Relaxed point defects in RbTa2Hf4N9 (P-1)

Each is one defect in a periodic cell, named by the atoms that it adds and removes. Nearby atoms may have rearranged, and its site needn't be the most stable one. Unless it was free, the lattice is the bulk crystal's, which may come from another functional.

One interstitial He atom (HeHf12N27Rb3Ta6), relaxed in r2SCAN with the lattice free:
49
Lattice="-0.0072 9.617 0.0112 8.3337 4.8099 0.0102 2.7784 20.8408 -9.6923" pbc="T T T"
Ta 4.633 20.824 -8.262
Hf 7.418 22.435 -8.324
Hf 4.624 24.048 -8.324
Hf 10.182 24.049 -8.32
Ta 7.409 25.633 -8.255
Hf 4.635 27.244 -8.32
Hf 10.193 27.245 -8.317
Hf 7.399 28.857 -8.316
Ta 10.185 30.442 -8.248
N 3.738 19.283 -7.444
N 6.405 20.842 -7.435
N 3.755 22.368 -7.443
N 9.313 22.369 -7.439
N 6.514 24.092 -7.437
N 3.622 25.65 -7.432
N 9.18 25.651 -7.428
N 6.53 27.177 -7.435
N 9.289 28.901 -7.43
He 2.81 14.407 -4.898
Rb 2.776 17.638 -4.889
Rb 8.323 17.62 -4.884
Rb 5.56 22.429 -4.881
N 1.819 6.352 -2.344
N 4.578 8.077 -2.34
N 1.928 9.603 -2.346
N 7.486 9.604 -2.343
N 4.595 11.162 -2.338
N 1.795 12.885 -2.335
N 7.354 12.885 -2.333
N 4.704 14.412 -2.338
N 7.37 15.971 -2.331
Ta 0.924 4.812 -1.527
Hf 3.709 6.397 -1.458
Hf 0.915 8.009 -1.458
Hf 6.473 8.01 -1.455
Ta 3.699 9.621 -1.52
Hf 0.926 11.205 -1.454
Hf 6.485 11.205 -1.451
Hf 3.691 12.818 -1.45
Ta 6.474 14.43 -1.513
N 2.777 4.802 -0.045
N 5.557 6.384 -0.048
N 2.773 8.029 -0.034
N 8.331 8.03 -0.03
N 5.552 9.611 -0.038
N 2.774 11.192 -0.045
N 8.332 11.194 -0.042
N 5.549 12.838 -0.026
N 8.328 14.42 -0.03
